Relaxed structures from a DFT study of one Ar atom in amorphous HfSiO4

They can include metastable forms, forms that only their symmetry keeps from distorting, and reference structures, such as a clean host or a free molecule. Many lattices were held, and may come from another functional. Learned potentials proposed many of the starting structures, and made any amorphous part.

A cell of the film with one added Ar (1 Ar, 18 Hf, 72 O and 18 Si atoms), relaxed in r2SCAN+rVV10:
109
Lattice="11.2157 -0.1662 -0.1465 -0.1664 11.2739 -0.4924 -0.1392 -0.4889 11.7162" pbc="T T T"
O 2.493 9.428 -0.406
O 6.938 8.988 -0.153
O 0.004 6.4 -0.15
O 8.497 6.76 -0.053
Si 8.005 10.285 -0.114
Si 9.178 3.04 0.001
Si 2.218 2.117 0.304
O 7.633 3.456 0.335
O 5.71 5.034 0.265
Hf 6.052 7.15 0.293
O 1.087 3.243 0.387
O 9.511 10.184 0.427
Hf 0.149 4.814 1.02
O 4.477 7.916 1.012
O 7.444 0.219 1.13
O 0.896 8.372 1.086
O 9.87 2.927 1.485
Hf 2.881 9.002 1.519
Si 8.695 6.74 1.551
Hf 10.726 9.412 1.734
Hf 5.678 0.671 1.841
O 5.649 2.579 1.837
O 3.784 10.83 1.841
O 2.617 1.756 1.863
O 7.162 6.335 1.988
O 9.745 5.589 2.121
O 1.559 5.679 2.075
O 9.294 8.066 2.201
O 1.32 10.655 2.195
Hf 6.279 4.349 2.295
Si 2.682 0.501 2.851
Ar 6.435 9.012 2.941
O 2.637 7.961 3.183
O 4.796 4.79 3.417
Si 1.808 6.612 3.364
Hf 9.788 2.517 3.534
O 7.691 4.003 3.742
Si 10.281 5.71 3.742
O 10.416 9.907 3.654
O 5.936 0.507 3.805
O -0.012 1.476 3.914
O 10.813 4.228 3.909
O 0.271 7.029 3.86
O 8.396 1.257 4.095
O 2.718 0.767 4.421
O 2.511 5.714 4.503
Si 4.056 5.332 4.74
O 9.285 6.475 4.71
Si 7.005 0.994 4.887
Hf 0.929 0.103 5.039
Hf 10.117 8.352 4.969
O 4.91 6.657 5.141
O 8.293 8.988 5.246
O 1.031 9.438 5.302
Si 7.476 3.743 5.362
O 6.556 2.43 5.546
O 9.031 3.376 5.835
O 5.62 9.134 5.789
O 4.012 4.234 5.921
Si 7.128 9.718 6.062
O 7.215 -0.001 6.156
O 6.919 4.902 6.311
Si 4.904 7.785 6.271
O 0.682 6.763 6.645
O 0.918 0.992 6.752
O 3.412 7.927 6.885
Hf 1.447 8.627 7.032
O 10.447 8.64 6.966
O 0.038 4.154 7.23
Si 9.696 3.573 7.334
Si 3.595 4.185 7.477
O 5.759 7.274 7.595
O 7.459 9.425 7.647
Si 0.771 5.541 7.676
O 2.421 5.329 7.843
O 3.074 2.772 7.925
O 1.781 10.411 8.03
O 9.438 2.194 8.144
O 8.974 4.814 8.132
Hf 6.833 5.53 8.181
O 4.768 4.942 8.337
Hf 1.913 1.226 8.402
Hf 9.416 9.102 8.604
O 10.172 -0.321 8.951
Hf 3.725 6.838 9.001
O 8.052 7.108 8.959
O 1.976 8.11 8.995
O 0.195 5.911 9.143
O 3.82 0.609 9.31
Si 10.152 1.252 9.284
Hf 6.462 8.516 9.321
O 4.503 8.906 9.327
O 0.454 1.964 9.482
O 7.172 4.424 9.835
Hf 2.858 10.096 9.757
O 10.386 7.901 9.911
Hf 9.535 5.781 9.99
O 5.626 6.685 10.014
O 7.926 9.87 9.971
O 5.713 2.3 10.27
Si 4.457 1.347 10.609
O 2.773 6.25 10.558
O 9.285 1.345 10.692
Hf 1.074 7.332 10.737
Si 6.41 3.576 10.953
O 9.696 3.865 11.031
O 1.836 0.262 11.179
O 3.37 2.337 11.304
O 4.705 0.036 11.566

A cell of the film (18 Hf, 72 O and 18 Si atoms), relaxed in r2SCAN+rVV10:
108
Lattice="11.2157 -0.1662 -0.1465 -0.1664 11.2739 -0.4924 -0.1392 -0.4889 11.7162" pbc="T T T"
O 2.532 9.446 -0.396
O -0.008 6.443 -0.131
O 6.966 9.042 -0.13
Si 8.044 10.326 -0.141
Si 9.182 3.064 0.007
O 8.496 6.802 -0.019
Si 2.22 2.158 0.304
O 7.637 3.478 0.348
O 5.732 5.072 0.3
Hf 6.089 7.206 0.321
O 1.095 3.293 0.357
O 9.551 10.206 0.395
Hf 0.148 4.846 1.021
O 7.51 0.293 1.069
O 4.581 8.04 1.115
O 0.914 8.415 1.086
O 9.89 2.956 1.484
Hf 2.912 9.058 1.537
Si 8.7 6.793 1.59
Hf 10.751 9.457 1.728
Hf 5.743 0.662 1.834
O 3.8 10.901 1.823
O 2.584 1.817 1.873
O 5.7 2.566 1.951
O 7.162 6.419 2.039
O 9.744 5.624 2.14
O 1.561 5.707 2.075
O 9.317 8.117 2.232
O 1.353 10.688 2.201
Hf 6.296 4.376 2.317
Si 2.699 0.558 2.846
O 2.636 7.991 3.178
O 4.804 4.796 3.433
Si 1.814 6.64 3.363
Hf 9.83 2.535 3.531
O 10.451 9.96 3.649
O 7.718 4.028 3.747
O 6.092 0.275 3.756
Si 10.289 5.729 3.759
O 0.046 1.513 3.905
O 10.832 4.251 3.921
O 0.278 7.051 3.871
O 8.464 1.248 4.077
O 2.756 0.807 4.42
O 2.519 5.739 4.499
O 9.299 6.492 4.731
Si 7.074 0.923 4.843
Si 4.058 5.343 4.751
Hf 10.116 8.386 4.931
Hf 0.969 0.13 5.039
O 4.92 6.658 5.154
O 8.275 8.988 5.152
Si 7.469 3.698 5.349
O 1.062 9.464 5.299
O 6.549 2.37 5.428
O 9.024 3.358 5.843
O 5.631 9.14 5.754
O 3.999 4.252 5.939
Si 7.145 9.708 6.02
O 7.277 0.006 6.171
O 6.891 4.821 6.334
Si 4.911 7.803 6.265
O 0.695 6.783 6.677
O 0.939 1.019 6.752
O 3.422 7.955 6.887
O 10.439 8.673 6.925
Hf 1.454 8.647 7.031
O 0.033 4.177 7.232
Si 9.693 3.589 7.337
Si 3.598 4.208 7.498
O 5.767 7.289 7.593
O 7.49 9.397 7.604
Si 0.773 5.555 7.7
O 2.424 5.347 7.873
O 3.087 2.793 7.951
O 1.785 10.431 8.044
O 8.972 4.835 8.13
O 9.44 2.217 8.159
Hf 6.838 5.536 8.175
Hf 1.921 1.246 8.408
O 4.774 4.967 8.356
Hf 9.431 9.12 8.582
O 10.182 -0.3 8.952
Hf 3.735 6.867 9.018
O 8.053 7.117 8.966
O 1.984 8.13 9.005
O 0.199 5.911 9.17
O 3.829 0.636 9.324
Si 10.159 1.272 9.29
Hf 6.475 8.534 9.307
O 4.519 8.941 9.315
O 0.462 1.984 9.484
Hf 2.872 10.122 9.765
O 7.182 4.473 9.857
O 10.396 7.917 9.892
O 7.94 9.884 9.94
Hf 9.529 5.81 10.001
O 5.627 6.73 10.04
O 5.717 2.35 10.279
Si 4.473 1.378 10.618
O 2.794 6.288 10.591
O 9.293 1.368 10.698
Hf 1.084 7.357 10.751
Si 6.419 3.619 10.971
O 9.691 3.894 11.037
O 1.851 0.291 11.191
O 3.39 2.363 11.322
O 4.744 0.069 11.57

A cell of the film with one added Ar (1 Ar, 18 Hf, 72 O and 18 Si atoms), relaxed in r2SCAN+rVV10:
109
Lattice="11.5174 -0.1137 0.3405 -0.1137 11.4599 0.1998 0.3405 0.1998 11.2879" pbc="T T T"
O 4.542 -0.027 1.005
O 0.666 8.421 0.952
Hf 1.205 1.515 1.287
O 8.549 2.232 1.329
O 9.603 9.012 1.258
O 8.19 11.258 1.262
O 0.967 3.487 1.385
O 11.103 0.351 1.488
Si 8.492 3.899 1.505
Si 10.687 7.785 1.454
O 10.008 4.272 1.9
O 7.478 6.989 1.948
Ar 4.706 2.936 2.14
O 3.362 9.242 2.087
O 2.496 6.283 2.161
Hf 7.671 9.208 2.191
Si 4.42 10.383 2.436
Hf 1.861 8.151 2.479
O 5.864 9.728 2.626
Hf 9.6 0.59 2.695
Si 11.286 3.71 2.74
O 7.502 4.169 2.765
O 2.088 0.985 2.911
O 10.539 7.085 2.91
O 4.974 6.288 3.24
Si 3.409 5.933 3.437
O 10.943 2.258 3.451
Hf 6.891 6.233 3.729
O 8.185 10.69 3.717
O 0.941 9.361 3.754
O 4.077 11.133 3.847
O 11.469 4.837 3.885
O 7.797 8.179 4.069
Si 2.973 0.617 4.192
O 8.677 1.67 4.224
O 3.004 4.608 4.228
Si 10.402 6.05 4.183
O 8.862 5.547 4.377
O 2.863 7.249 4.388
O 10.812 11.32 4.647
Hf 7.877 3.557 4.801
O 6.271 4.709 4.905
Si 0.444 10.363 4.871
Hf 7.296 0.225 5.035
O 3.609 1.867 4.957
O 6.523 2.094 5.329
O 1.771 11.27 5.425
O 10.919 6.763 5.508
Hf 10.584 1.579 5.619
Si 7.581 8.337 5.679
O 0.874 2.338 5.793
O 9.757 3.476 5.846
O 3.936 9.106 5.828
Hf 2.515 3.61 5.871
O 6.704 6.998 5.885
Si 3.169 7.678 5.925
O 6.55 9.602 5.984
O 8.683 0.192 6.351
O 5.229 11.487 6.351
O 11.343 9.42 6.472
O 4.489 3.938 6.601
O 8.832 8.606 6.617
Hf 4.98 1.983 6.725
O 1.759 7.707 6.725
Si 5.048 9.915 6.668
Hf 5.827 5.39 6.839
O 4.052 6.63 6.816
O 7.734 4.33 6.886
O 1.793 4.941 7.047
O 11.064 0.332 7.192
Si 9.293 4.135 7.303
Hf 11.274 7.447 7.301
O 3.056 2.018 7.398
Hf 1.479 0.855 7.478
Hf 9.652 10.241 7.616
O 9.904 5.517 7.901
O 6.284 2.287 8.19
O 9.713 2.873 8.248
O 4.785 9.689 8.227
Hf 2.407 6.293 8.412
O 2.275 10.677 8.362
O 5.987 5.522 8.806
O 0.423 6.567 8.767
O 10.483 8.651 8.768
O 0.564 1.941 8.852
O 2.9 8.106 9.12
Si 3.328 9.636 9.069
O 8.785 10.454 9.367
Si 10.672 2.505 9.544
O 3.476 5.202 9.641
O 4.883 0.961 9.79
Si 5.975 2.147 9.758
O 8.579 7.074 9.86
Si 5.025 5.053 10.045
Hf 10.262 5.764 9.988
O 10.816 3.912 10.33
O 9.831 1.421 10.401
O 5.387 3.505 10.399
Hf 9.299 8.928 10.46
O 3.641 10.17 10.566
O 7.227 1.683 10.67
Si 4.018 0.202 10.914
O 2.663 1.03 11.148
O 5.48 6.002 11.286
Si 8.583 1.303 11.394
Hf 7.271 6.756 11.377
O 7.522 8.842 11.45
O 8.447 4.984 11.48
O 10.602 7.099 11.46

A cell of the film with one added Ar (1 Ar, 18 Hf, 72 O and 18 Si atoms), relaxed in r2SCAN+rVV10:
109
Lattice="11.5174 -0.1137 0.3405 -0.1137 11.4599 0.1998 0.3405 0.1998 11.2879" pbc="T T T"
O 2.248 0.326 0.103
O 0.672 8.39 0.943
O 4.57 11.364 1.234
Hf 1.198 1.461 1.274
O 8.502 2.221 1.327
O 9.628 8.992 1.265
O 8.151 11.238 1.286
O 11.044 0.413 1.462
O 0.975 3.45 1.514
Si 8.478 3.887 1.506
Si 10.695 7.749 1.46
O 9.996 4.221 1.931
O 7.505 6.991 1.952
O 2.487 6.263 2.129
O 3.38 9.222 2.068
Hf 7.688 9.196 2.204
Hf 1.871 8.138 2.462
Si 4.455 10.328 2.475
Hf 9.567 0.585 2.711
O 7.456 4.168 2.74
O 5.871 9.633 2.73
Si 11.263 3.674 2.807
O 2.035 0.997 2.944
O 10.551 7.06 2.924
O 4.963 6.278 3.206
Si 3.402 5.902 3.4
O 10.878 2.239 3.52
Hf 6.875 6.229 3.714
O 0.953 9.363 3.733
O 8.182 10.668 3.732
O 4.051 11.118 3.845
O 11.438 4.816 3.939
O 7.859 8.147 4.071
Si 2.95 0.605 4.19
O 8.601 1.663 4.194
O 3.016 4.576 4.2
Si 10.373 6.033 4.197
O 8.832 5.521 4.363
O 2.839 7.219 4.353
O 10.788 11.303 4.624
Hf 7.84 3.547 4.787
Si 0.42 10.351 4.848
O 6.24 4.71 4.893
Hf 7.269 0.22 5.031
O 3.598 1.849 4.956
O 6.493 2.089 5.355
O 1.75 11.252 5.432
O 10.854 6.748 5.532
Hf 10.562 1.574 5.614
Si 7.588 8.32 5.666
O 0.85 2.332 5.786
O 9.715 3.458 5.837
O 3.92 9.1 5.762
Hf 2.497 3.596 5.853
O 6.681 6.997 5.855
Si 3.151 7.675 5.876
O 6.55 9.593 5.918
O 8.664 0.197 6.34
O 5.21 11.468 6.34
O 11.31 9.391 6.431
O 4.477 3.927 6.615
Si 5.05 9.884 6.603
Hf 4.95 1.967 6.732
O 1.74 7.705 6.684
O 8.803 8.577 6.656
Hf 5.81 5.39 6.819
O 4.037 6.639 6.778
O 7.687 4.284 6.869
O 1.794 4.928 7.038
O 11.066 0.28 7.138
Si 9.242 4.092 7.303
Hf 11.25 7.455 7.301
Hf 1.476 0.799 7.437
O 3.009 2.024 7.387
Hf 9.627 10.235 7.603
O 9.854 5.457 7.93
O 9.656 2.8 8.213
O 4.839 9.594 8.153
O 6.192 2.214 8.252
Hf 2.402 6.336 8.354
O 2.384 10.713 8.384
O 0.403 6.553 8.742
O 0.456 1.795 8.807
O 6.143 5.566 8.772
O 10.533 8.705 8.77
Si 3.417 9.621 9.043
O 2.859 8.137 9.087
O 8.766 10.442 9.354
Si 10.601 2.426 9.514
O 3.632 5.362 9.506
Si 5.895 2.174 9.829
O 8.644 7.101 9.854
O 4.682 1.123 9.954
Si 5.143 5.155 9.993
Hf 10.267 5.716 9.995
Ar 2.362 3.157 10.297
O 10.807 3.841 10.279
O 9.731 1.389 10.392
O 5.45 3.612 10.418
Hf 9.345 8.951 10.457
O 3.913 10.078 10.512
O 7.131 1.632 10.721
O 5.527 6.109 11.245
Si 3.952 11.529 11.204
Si 8.511 1.281 11.416
Hf 7.336 6.788 11.37
O 8.483 4.983 11.471
O 10.621 7.041 11.481
O 7.562 8.859 11.455

A cell of the film with one added Ar (1 Ar, 18 Hf, 72 O and 18 Si atoms), relaxed in r2SCAN+rVV10:
109
Lattice="11.5174 -0.1137 0.3405 -0.1137 11.4599 0.1998 0.3405 0.1998 11.2879" pbc="T T T"
O 4.525 0.049 1.008
O 0.662 8.4 1.004
O 8.222 11.265 1.246
Hf 1.217 1.55 1.307
O 8.556 2.238 1.332
O 9.593 8.996 1.301
O 0.954 3.517 1.384
O 11.127 0.371 1.528
Si 8.481 3.906 1.512
Si 10.677 7.775 1.481
O 9.991 4.278 1.929
O 7.478 6.993 1.937
O 3.347 9.31 2.07
O 2.508 6.3 2.163
Hf 7.669 9.216 2.175
Si 4.423 10.434 2.421
Hf 1.892 8.17 2.499
O 5.858 9.759 2.572
Hf 9.596 0.601 2.701
Si 11.281 3.721 2.753
O 7.477 4.166 2.764
O 2.142 1.036 2.91
O 10.506 7.064 2.921
O 4.985 6.294 3.223
Si 3.425 5.935 3.43
O 10.96 2.265 3.463
Hf 6.893 6.237 3.718
O 8.17 10.71 3.714
O 0.958 9.37 3.769
O 11.472 4.84 3.903
O 4.112 11.163 3.854
O 7.776 8.188 4.04
Si 3.006 0.648 4.197
O 8.68 1.69 4.22
O 3.028 4.6 4.205
Si 10.396 6.045 4.194
O 8.856 5.544 4.385
O 2.895 7.255 4.394
O 10.819 11.325 4.655
Hf 7.88 3.574 4.808
O 6.275 4.727 4.916
Si 0.461 10.378 4.88
Hf 7.3 0.249 5.046
O 3.64 1.89 4.974
O 6.536 2.115 5.364
O 1.788 11.3 5.413
O 10.916 6.773 5.506
Hf 10.595 1.589 5.622
Si 7.569 8.365 5.645
O 0.891 2.355 5.793
O 9.767 3.486 5.845
O 3.942 9.137 5.836
Hf 2.53 3.64 5.871
O 6.706 7.024 5.88
Si 3.194 7.699 5.929
O 6.542 9.634 5.938
O 5.354 0.056 6.196
O 8.701 0.217 6.347
O 11.374 9.428 6.484
O 4.5 3.973 6.604
O 8.827 8.659 6.553
O 1.786 7.729 6.727
Si 5.065 9.937 6.67
Hf 4.99 2.017 6.757
O 4.08 6.661 6.829
O 7.755 4.362 6.89
Hf 5.848 5.413 6.851
O 1.813 4.992 7.029
O 11.085 0.337 7.187
Si 9.312 4.153 7.3
Hf 11.304 7.433 7.296
Hf 1.506 0.885 7.447
O 3.059 2.081 7.405
Hf 9.664 10.238 7.59
O 9.945 5.528 7.893
O 6.283 2.373 8.222
O 9.722 2.89 8.246
O 4.867 9.657 8.232
O 2.411 10.732 8.274
Hf 2.436 6.324 8.417
O 10.426 8.591 8.711
O 0.582 1.976 8.823
O 6.001 5.52 8.825
O 0.457 6.583 8.779
Si 3.395 9.666 9.043
O 2.914 8.15 9.117
O 8.796 10.45 9.341
Si 10.691 2.53 9.536
O 3.489 5.213 9.642
O 4.876 1.022 9.788
Si 5.983 2.197 9.788
O 8.597 7.074 9.863
Hf 10.284 5.787 9.985
Si 5.033 5.075 10.069
O 10.831 3.933 10.328
Ar 0.243 10.583 10.271
O 9.855 1.446 10.4
Hf 9.322 8.942 10.449
O 5.405 3.538 10.48
O 3.661 10.219 10.546
O 7.242 1.688 10.667
Si 4.013 0.252 10.908
O 2.638 1.051 11.139
O 5.472 6.055 11.289
Si 8.602 1.317 11.388
Hf 7.281 6.768 11.368
O 7.544 8.854 11.433
O 8.448 4.989 11.484
O 10.622 7.117 11.458

A cell of the film (18 Hf, 72 O and 18 Si atoms), relaxed in r2SCAN+rVV10:
108
Lattice="11.5174 -0.1137 0.3405 -0.1137 11.4599 0.1998 0.3405 0.1998 11.2879" pbc="T T T"
O 4.521 0.01 1.012
O 0.669 8.424 0.956
Hf 1.195 1.512 1.288
O 8.549 2.225 1.325
O 9.604 9.008 1.254
O 8.193 11.252 1.26
O 0.943 3.484 1.367
O 11.101 0.337 1.495
Si 8.474 3.892 1.506
Si 10.69 7.784 1.453
O 9.986 4.269 1.912
O 7.478 6.988 1.947
O 3.362 9.26 2.083
O 2.496 6.289 2.156
Hf 7.672 9.205 2.187
Si 4.421 10.402 2.429
Hf 1.87 8.157 2.478
O 5.866 9.744 2.596
Hf 9.595 0.586 2.695
Si 11.275 3.707 2.735
O 7.472 4.151 2.759
O 2.113 1.004 2.903
O 10.537 7.086 2.91
O 4.975 6.287 3.23
O 10.944 2.253 3.448
Si 3.411 5.926 3.427
Hf 6.885 6.231 3.728
O 8.183 10.687 3.72
O 0.949 9.363 3.755
O 11.468 4.836 3.877
O 4.091 11.137 3.852
O 7.781 8.178 4.068
Si 2.987 0.627 4.189
O 8.673 1.669 4.222
O 3.016 4.587 4.199
Si 10.399 6.046 4.178
O 8.857 5.543 4.361
O 2.869 7.237 4.391
O 10.817 11.32 4.651
Hf 7.874 3.557 4.798
O 6.27 4.711 4.911
Si 0.453 10.367 4.872
Hf 7.297 0.225 5.044
O 3.628 1.874 4.955
O 6.532 2.093 5.354
O 1.78 11.278 5.418
O 10.912 6.756 5.507
Hf 10.587 1.58 5.621
Si 7.577 8.337 5.68
O 0.877 2.34 5.79
O 9.76 3.482 5.831
O 3.94 9.105 5.828
Hf 2.522 3.61 5.856
O 6.707 6.995 5.894
Si 3.178 7.673 5.926
O 6.548 9.604 5.986
O 8.69 0.192 6.353
O 5.231 11.49 6.369
O 11.355 9.417 6.471
O 4.489 3.941 6.598
O 8.833 8.611 6.607
Hf 4.983 1.988 6.743
O 1.768 7.707 6.726
Si 5.047 9.916 6.673
Hf 5.833 5.384 6.849
O 4.062 6.632 6.824
O 7.741 4.328 6.885
O 1.808 4.949 7.031
O 11.073 0.327 7.189
Si 9.302 4.131 7.294
Hf 11.284 7.44 7.297
O 3.055 2.022 7.394
Hf 1.483 0.854 7.479
Hf 9.661 10.235 7.611
O 9.911 5.509 7.9
O 6.264 2.336 8.22
O 9.731 2.857 8.221
O 4.785 9.681 8.231
Hf 2.415 6.289 8.412
O 2.279 10.676 8.365
O 5.988 5.491 8.821
O 0.431 6.557 8.764
O 10.486 8.639 8.762
O 0.565 1.935 8.855
O 2.898 8.104 9.13
Si 3.329 9.634 9.075
O 8.794 10.448 9.363
Si 10.669 2.497 9.536
O 3.475 5.191 9.643
O 4.868 0.978 9.791
Si 5.961 2.165 9.787
O 8.585 7.069 9.86
Hf 10.266 5.762 9.985
Si 5.021 5.05 10.067
O 10.801 3.905 10.321
O 9.822 1.417 10.391
O 5.381 3.509 10.471
Hf 9.304 8.923 10.457
O 3.646 10.177 10.57
O 7.219 1.672 10.675
Si 4.004 0.215 10.914
O 2.639 1.028 11.138
O 5.47 6.027 11.287
Si 8.58 1.296 11.392
Hf 7.272 6.755 11.377
O 7.527 8.839 11.444
O 8.437 4.979 11.481
O 10.612 7.094 11.459

A cell of the film (18 Hf, 72 O and 18 Si atoms), relaxed in r2SCAN+rVV10:
108
Lattice="11.6699 0.1349 -0.0654 0.1347 11.7919 0.1123 -0.0658 0.1134 11.0228" pbc="T T T"
Si 9.679 0.12 0.229
O 2.834 3.021 0.34
O 7.575 3.045 0.289
O 3.225 7.385 0.328
Hf 6.388 11.005 0.473
Hf 5.731 2.35 0.666
O 1.7 5.278 0.758
O 10.316 10.441 0.764
Hf 9.265 8.793 1.038
Hf 10.207 3.203 1.163
O 9.801 1.258 1.343
O 9.954 5.203 1.306
Si 1.875 3.807 1.448
O 0.456 3.053 1.483
Si 6.717 6.165 1.475
O 5.173 9.622 1.471
O 7.768 7.412 1.715
O 7.749 9.982 1.793
O 4.976 3.678 1.896
O 6.152 0.85 2.029
Hf 3.836 8.254 1.98
O 5.455 6.949 2.14
O 10.48 7.736 2.141
O 7.198 4.949 2.432
Si 10.422 6.175 2.492
O 2.203 9.025 2.741
O 2.622 3.868 2.879
O 9.253 3.257 3.043
Hf 6.623 8.719 2.952
O 0.174 5.554 3.169
Si 4.213 3.842 3.33
Si 8.319 4.558 3.485
O 9.289 5.874 3.72
Hf 5.651 0.844 3.979
O 4.759 8.341 3.952
Si 2.124 10.005 4.013
O 3.411 10.986 4.011
O 4.622 2.495 4.135
O 4.595 5.142 4.216
O 0.572 10.418 4.222
O 6.267 10.524 4.175
O 8.045 8.707 4.366
O 7.494 0.927 4.712
Si 0.539 5.998 4.689
O 1.871 6.919 4.702
O 7.764 3.81 4.816
O 9.995 11.862 4.841
Hf 9.23 2.136 4.944
O 11.13 2.626 5.042
O 11.03 7.061 5.184
Hf 8.229 10.657 5.155
Si 11.122 10.729 5.327
O 7.312 6.317 5.363
Hf 4.657 9.923 5.416
O 0.923 4.693 5.535
Hf 5.295 6.459 5.541
O 2.625 9.218 5.47
O 9.994 9.55 5.609
Hf 9.159 7.395 5.685
O 4.807 0.202 5.765
Si 2.35 7.676 6.045
Si 0.478 3.261 6.099
O 5.845 8.441 6.189
O 1.8 2.317 6.34
O 3.681 7.021 6.588
Hf 7.79 4.69 6.72
O 0.271 10.85 6.736
O 8.988 2.968 6.761
O 9.299 5.811 6.877
O 7.532 10.633 6.956
O 5.769 5.238 7.155
O 1.278 7.81 7.203
Si 4.7 0.145 7.405
O 9.653 0.575 7.495
O 11.484 3.594 7.498
O 4.722 10.277 7.574
O 8.245 8.18 7.667
Si 2.04 1.754 7.837
O 3.268 0.711 7.886
O 6.012 0.773 8.053
Hf 6.318 8.979 8.077
O 10.709 7.82 8.312
O 0.657 1.096 8.43
Hf 10.281 2.304 8.358
Hf 11.397 11.202 8.546
Si 0.61 7.982 8.646
Hf 7.971 11.831 8.649
O 2.503 3.024 8.753
Si 9.364 8.557 8.802
O 9.569 10.185 8.827
O 7.491 4.553 8.907
O 8.161 2.048 8.963
O 5.554 7.441 8.974
Hf 5.607 5.518 9.22
O 0.741 9.476 9.234
O 6.71 10.272 9.635
O 1.202 6.872 9.654
O 3.368 5.328 9.811
O 10.475 0.718 9.938
Si 8.129 3.388 9.851
O 4.959 3.482 9.898
Si 3.343 3.641 9.941
O 9.771 3.527 10.097
O 8.947 8.117 10.288
O 5.094 0.804 10.747
Si 2.312 6.339 10.665
O 8.178 11.907 10.829
O 6.373 5.781 11.026

A cell of the film with one added Ar (1 Ar, 18 Hf, 72 O and 18 Si atoms), relaxed in r2SCAN+rVV10:
109
Lattice="11.6699 0.1349 -0.0654 0.1347 11.7919 0.1123 -0.0658 0.1134 11.0228" pbc="T T T"
Si 9.683 0.121 0.228
O 2.838 3.029 0.341
O 7.58 3.047 0.287
O 3.223 7.402 0.317
Hf 6.39 11.009 0.472
Ar 2.094 11.56 0.597
Hf 5.734 2.357 0.662
O 1.718 5.287 0.778
O 10.321 10.442 0.763
Hf 9.265 8.796 1.039
Hf 10.211 3.206 1.159
O 9.809 1.26 1.341
O 9.958 5.206 1.302
O 0.461 3.058 1.478
Si 1.881 3.809 1.454
Si 6.718 6.168 1.471
O 5.17 9.632 1.472
O 7.768 7.415 1.716
O 7.749 9.985 1.793
O 4.976 3.681 1.896
O 6.15 0.856 2.027
Hf 3.836 8.257 1.975
O 5.452 6.953 2.129
O 10.482 7.739 2.14
O 7.198 4.953 2.43
Si 10.425 6.178 2.49
O 2.193 8.98 2.761
O 2.624 3.854 2.887
Hf 6.622 8.722 2.95
O 9.257 3.26 3.038
O 0.175 5.557 3.169
Si 4.217 3.843 3.332
Si 8.322 4.559 3.48
O 9.29 5.876 3.716
Hf 5.66 0.849 3.979
O 4.763 8.338 3.95
Si 2.114 9.976 4.022
O 3.396 10.962 4.006
O 4.636 2.502 4.14
O 4.595 5.147 4.212
O 0.564 10.396 4.225
O 6.265 10.527 4.174
O 8.041 8.707 4.366
O 7.5 0.926 4.711
Si 0.537 5.996 4.691
O 1.872 6.909 4.714
O 7.767 3.809 4.811
O 9.996 11.855 4.842
Hf 9.235 2.135 4.94
O 11.137 2.614 5.039
O 11.029 7.06 5.186
Hf 8.228 10.654 5.155
Si 11.119 10.721 5.331
O 7.313 6.316 5.361
Hf 4.652 9.924 5.412
O 0.919 4.687 5.531
Hf 5.296 6.461 5.539
O 2.623 9.206 5.484
O 9.989 9.545 5.615
Hf 9.157 7.393 5.686
O 4.796 0.204 5.756
Si 0.481 3.255 6.096
Si 2.352 7.663 6.058
O 5.838 8.441 6.19
O 1.806 2.317 6.341
O 3.684 7.006 6.598
Hf 7.79 4.687 6.717
O 0.271 10.841 6.737
O 8.991 2.965 6.756
O 9.298 5.809 6.877
O 7.531 10.632 6.955
O 5.772 5.238 7.153
O 1.28 7.79 7.217
Si 4.7 0.15 7.398
O 9.654 0.571 7.494
O 11.486 3.59 7.495
O 4.722 10.282 7.57
O 8.24 8.18 7.669
Si 2.041 1.756 7.839
O 3.273 0.717 7.891
O 6.016 0.778 8.039
Hf 6.315 8.983 8.075
O 10.702 7.814 8.314
O 0.658 1.093 8.425
Hf 10.283 2.301 8.355
Hf 11.399 11.198 8.549
Hf 7.972 11.832 8.647
Si 0.603 7.972 8.654
O 2.497 3.028 8.755
Si 9.36 8.557 8.802
O 9.569 10.184 8.826
O 7.493 4.554 8.904
O 8.163 2.049 8.96
O 5.553 7.444 8.975
Hf 5.608 5.522 9.216
O 0.737 9.468 9.236
O 6.708 10.277 9.633
O 1.185 6.863 9.671
Si 8.132 3.389 9.848
O 3.365 5.335 9.811
O 10.477 0.719 9.935
O 4.957 3.489 9.895
Si 3.341 3.648 9.94
O 9.775 3.528 10.092
O 8.943 8.12 10.29
O 5.105 0.812 10.738
Si 2.312 6.344 10.671
O 8.182 11.907 10.828
O 6.378 5.781 11.022
